Relaxed structures: Sr2AlTaO6

Biaxial strain was applied to Sr2AlTaO6 in the (110) plane. Positive strain is tensile. The atoms and the rest of the lattice relaxed, so that the only stress is the imposed one.

Sr2AlTaO6 (Fm-3m), relaxed in LDA (Quantum ESPRESSO):
{"group": "Fm-3m", "cell": {"a": 7.702}, "sites": [["Al", "4a", 0, 0, 0], ["O", "24e", 0, 0, 0.245], ["Sr", "8c", 0.25, 0.25, 0.25], ["Ta", "4b", 0, 0, 0.5]]}

Sr2AlTaO6 (Fm-3m), +0.5% biaxial strain in the (110) plane, relaxed in r2SCAN (VASP):
{"group": "Immm", "cell": {"a": 5.495, "b": 5.539, "c": 7.833}, "sites": [["Al", "2a", 0, 0, 0], ["O", "4i", 0, 0, 0.2459], ["O", "8n", 0.2454, 0.2454, 0], ["Sr", "4j", 0, 0.5, 0.2505], ["Ta", "2c", 0, 0, 0.5]]}

Sr2AlTaO6 (Fm-3m), +0.5% biaxial strain in the (110) plane, relaxed in PBEsol (VASP):
{"group": "Immm", "cell": {"a": 5.483, "b": 5.527, "c": 7.817}, "sites": [["Al", "2a", 0, 0, 0], ["O", "4i", 0, 0, 0.2459], ["O", "8n", 0.2454, 0.2455, 0], ["Sr", "4j", 0, 0.5, 0.2505], ["Ta", "2c", 0, 0, 0.5]]}

Sr2AlTaO6 (Fm-3m), +1% biaxial strain in the (110) plane, relaxed in r2SCAN (VASP):
{"group": "Immm", "cell": {"a": 5.479, "b": 5.567, "c": 7.872}, "sites": [["Al", "2a", 0, 0, 0], ["O", "4i", 0, 0, 0.2464], ["O", "8n", 0.2454, 0.2455, 0], ["Sr", "4j", 0, 0.5, 0.251], ["Ta", "2c", 0, 0, 0.5]]}

Sr2AlTaO6 (Fm-3m), +1% biaxial strain in the (110) plane, relaxed in PBEsol (VASP):
{"group": "Immm", "cell": {"a": 5.467, "b": 5.555, "c": 7.856}, "sites": [["Al", "2a", 0, 0, 0], ["O", "4i", 0, 0, 0.2464], ["O", "8n", 0.2454, 0.2455, 0], ["Sr", "4j", 0, 0.5, 0.251], ["Ta", "2c", 0, 0, 0.5]]}

Sr2AlTaO6 (Fm-3m), +1.5% biaxial strain in the (110) plane, relaxed in r2SCAN (VASP):
{"group": "Immm", "cell": {"a": 5.464, "b": 5.594, "c": 7.911}, "sites": [["Al", "2a", 0, 0, 0], ["O", "4i", 0, 0, 0.247], ["O", "8n", 0.2454, 0.2455, 0], ["Sr", "4j", 0, 0.5, 0.2515], ["Ta", "2c", 0, 0, 0.5]]}

Sr2AlTaO6 (Fm-3m), +1.5% biaxial strain in the (110) plane, relaxed in PBEsol (VASP):
{"group": "Immm", "cell": {"a": 5.451, "b": 5.582, "c": 7.895}, "sites": [["Al", "2a", 0, 0, 0], ["O", "4i", 0, 0, 0.247], ["O", "8n", 0.2454, 0.2456, 0], ["Sr", "4j", 0, 0.5, 0.2516], ["Ta", "2c", 0, 0, 0.5]]}

Sr2AlTaO6 (Fm-3m), +1.5% biaxial strain in the (110) plane, relaxed in LDA (Quantum ESPRESSO):
{"group": "Immm", "cell": {"a": 5.396, "b": 5.528, "c": 7.818}, "sites": [["Al", "2a", 0, 0, 0], ["O", "4i", 0, 0, 0.2465], ["O", "8n", 0.245, 0.2451, 0], ["Sr", "4j", 0, 0.5, 0.2517], ["Ta", "2c", 0, 0, 0.5]]}

Sr2AlTaO6 (Fm-3m), +1.5% biaxial strain in the (110) plane, other dimensions held, relaxed in r2SCAN (VASP):
{"group": "Immm", "cell": {"a": 5.512, "b": 5.594, "c": 7.911}, "sites": [["Al", "2a", 0, 0, 0], ["O", "4i", 0, 0, 0.2468], ["O", "8n", 0.2458, 0.2459, 0], ["Sr", "4j", 0, 0.5, 0.2509], ["Ta", "2c", 0, 0, 0.5]]}

Sr2AlTaO6 (Fm-3m), +1.5% biaxial strain in the (110) plane, other dimensions held, relaxed in PBEsol (VASP):
{"group": "Immm", "cell": {"a": 5.5, "b": 5.582, "c": 7.895}, "sites": [["Al", "2a", 0, 0, 0], ["O", "4i", 0, 0, 0.2468], ["O", "8n", 0.2458, 0.2459, 0], ["Sr", "4j", 0, 0.5, 0.251], ["Ta", "2c", 0, 0, 0.5]]}
